Relaxed crystal structures

Ba2InGaO5 (Imma), relaxed in r2SCAN:
{"group": "Imma", "cell": {"a": 5.939, "b": 15.535, "c": 6.136}, "sites": [["Ba", "8h", 0, 0.1191, 0.5057], ["In", "4a", 0, 0, 0], ["Ga", "4e", 0, 0.25, 0.0651], ["O", "4c", 0.25, 0.25, 0.25], ["O", "8g", 0.25, 0.0113, 0.25], ["O", "8h", 0, 0.1459, 0.9296]]}

BiGa2Al(BO3)4 (C2), relaxed in r2SCAN:
{"group": "C2", "cell": {"a": 7.351, "b": 9.45, "c": 6.007, "beta": 113.42}, "sites": [["Bi", "2a", 0, -0.0005, 0], ["Ga", "4c", 0.2248, 0.2219, 0.5557], ["Al", "2a", 0, 0.554, 0], ["B", "2b", 0, 0.4998, 0.5], ["B", "2b", 0, 0.9442, 0.5], ["B", "4c", 0.222, 0.2776, 0.0556], ["O", "2b", 0, 0.0896, 0.5], ["O", "2b", 0, 0.3535, 0.5], ["O", "4c", 0.0672, 0.5717, 0.3461], ["O", "4c", 0.0919, 0.8763, 0.3731], ["O", "4c", 0.1719, 0.2013, 0.2169], ["O", "4c", 0.1975, 0.421, 0.0286], ["O", "4c", 0.1999, 0.7031, 0.0842]]}

Nd3GaO6 (Cmc21), relaxed in r2SCAN:
{"group": "Cmc2_1", "cell": {"a": 9.224, "b": 11.56, "c": 5.605}, "sites": [["Nd", "4a", 0, 0.1041, 0], ["Nd", "8b", 0.1927, 0.3938, 0.0438], ["Ga", "4a", 0, 0.3081, 0.5778], ["O", "4a", 0, 0.285, 0.2524], ["O", "4a", 0, 0.4577, 0.7074], ["O", "8b", 0.1537, 0.2398, 0.7441], ["O", "8b", 0.1594, 0.0131, 0.2738]]}

PbGa2O4 (Ama2), relaxed in r2SCAN:
{"group": "Ama2", "cell": {"a": 8.587, "b": 9.433, "c": 5.236}, "sites": [["Pb", "4b", 0.25, 0.028, 0], ["Ga", "8c", 0.0524, 0.1726, 0.4635], ["O", "4a", 0, 0, 0.3268], ["O", "4b", 0.25, 0.1898, 0.3223], ["O", "8c", 0.0608, 0.1839, 0.8125]]}

Ba2YGaTe5 (Cmc21), relaxed in r2SCAN:
{"group": "Cmc2_1", "cell": {"a": 4.487, "b": 20.423, "c": 14.277}, "sites": [["Ba", "4a", 0, 0.122, 0], ["Ba", "4a", 0, 0.1262, 0.361], ["Y", "4a", 0, 0.2041, 0.6611], ["Ga", "4a", 0, 0.4391, 0.2602], ["Te", "4a", 0, 0.0456, 0.6533], ["Te", "4a", 0, 0.2966, 0.0168], ["Te", "4a", 0, 0.3129, 0.3147], ["Te", "4a", 0, 0.3505, 0.6793], ["Te", "4a", 0, 0.4995, 0.9181]]}

BaGaAlO4 (C2), relaxed in r2SCAN:
{"group": "C2", "cell": {"a": 9.174, "b": 5.258, "c": 8.92, "beta": 91.87}, "sites": [["Ba", "4c", 0.008, 0, 0.2401], ["Ga", "4c", 0.1655, 0.4706, 0.5552], ["Al", "4c", 0.1669, 0.5218, 0.9451], ["O", "2a", 0, 0.6474, 0], ["O", "2b", 0, 0.2889, 0.5], ["O", "4c", 0.1657, 0.5812, 0.7508], ["O", "4c", 0.1794, 0.7488, 0.4356], ["O", "4c", 0.1829, 0.1938, 0.9804]]}

Nd3Ga5SiO14 (P3), relaxed in r2SCAN:
{"group": "P3", "cell": {"a": 8.075, "c": 5.047}, "sites": [["Nd", "3d", 0.3323, 0.0862, 0], ["Ga", "1a", 0, 0, 0.5069], ["Ga", "1b", "1/3", "2/3", -0.0256], ["Ga", "3d", 0.1013, 0.6674, 0.493], ["Si", "1c", "2/3", "1/3", 0.4367], ["O", "1a", 0, 0, 0.1465], ["O", "1c", "2/3", "1/3", 0.7568], ["O", "3d", -0.0226, 0.7822, 0.6544], ["O", "3d", 0.1222, 0.4996, 0.7162], ["O", "3d", 0.2112, 0.4343, 0.1897], ["O", "3d", 0.5158, 0.3855, 0.2935]]}

La3Ga5SiO14 (P3), relaxed in r2SCAN:
{"group": "P3", "cell": {"a": 8.181, "c": 5.086}, "sites": [["La", "3d", 0.329, 0.0818, 0], ["Ga", "1a", 0, 0, 0.5139], ["Ga", "1b", "1/3", "2/3", -0.0193], ["Ga", "3d", 0.0979, 0.6647, 0.4962], ["Si", "1c", "2/3", "1/3", 0.4458], ["O", "1a", 0, 0, 0.1577], ["O", "1c", "2/3", "1/3", 0.7629], ["O", "3d", -0.0067, 0.7929, 0.6655], ["O", "3d", 0.1209, 0.5079, 0.7296], ["O", "3d", 0.2121, 0.4378, 0.201], ["O", "3d", 0.5137, 0.3811, 0.3082]]}

Ba3Ga3TaSi2O14 (P321), relaxed in r2SCAN:
{"group": "P321", "cell": {"a": 8.538, "c": 5.195}, "sites": [["Ba", "3e", 0.5689, 0, 0], ["Ta", "1a", 0, 0, 0], ["Ga", "3f", 0.2559, 0, 0.5], ["Si", "2d", "1/3", "2/3", 0.4809], ["O", "2d", "1/3", "2/3", 0.7878], ["O", "6g", 0.5254, 0.7014, 0.3553], ["O", "6g", 0.7829, 0.8926, 0.7741]]}

CaGaO(BO3) (Ccc2), relaxed in r2SCAN:
{"group": "Ccc2", "cell": {"a": 8.302, "b": 15.485, "c": 5.846}, "sites": [["Ca", "8d", 0.1421, 0.0909, 0], ["Ga", "8d", 0.0178, 0.2941, 0.2731], ["B", "8d", 0.24, 0.3917, 0.5401], ["O", "8d", 0.0368, 0.2288, 0.0182], ["O", "8d", 0.129, 0.0569, 0.5735], ["O", "8d", 0.1528, 0.3701, 0.7333], ["O", "8d", 0.1971, 0.3641, 0.3229]]}

NaGaO2 (Pna21), relaxed in r2SCAN:
{"group": "Pna2_1", "cell": {"a": 5.516, "b": 7.189, "c": 5.284}, "sites": [["Na", "4a", 0.0673, 0.1225, 0], ["Ga", "4a", 0.0639, 0.6262, 0.0159], ["O", "4a", 0.0398, 0.5888, 0.3617], ["O", "4a", 0.1124, 0.1632, 0.4353]]}

LiGaO2 (Pna21), relaxed in r2SCAN:
{"group": "Pna2_1", "cell": {"a": 5.395, "b": 6.351, "c": 5.008}, "sites": [["Li", "4a", 0.0821, 0.1244, 0], ["Ga", "4a", 0.0827, 0.6261, -0.0043], ["O", "4a", 0.0699, 0.6133, 0.6259], ["O", "4a", 0.0912, 0.1375, 0.6052]]}
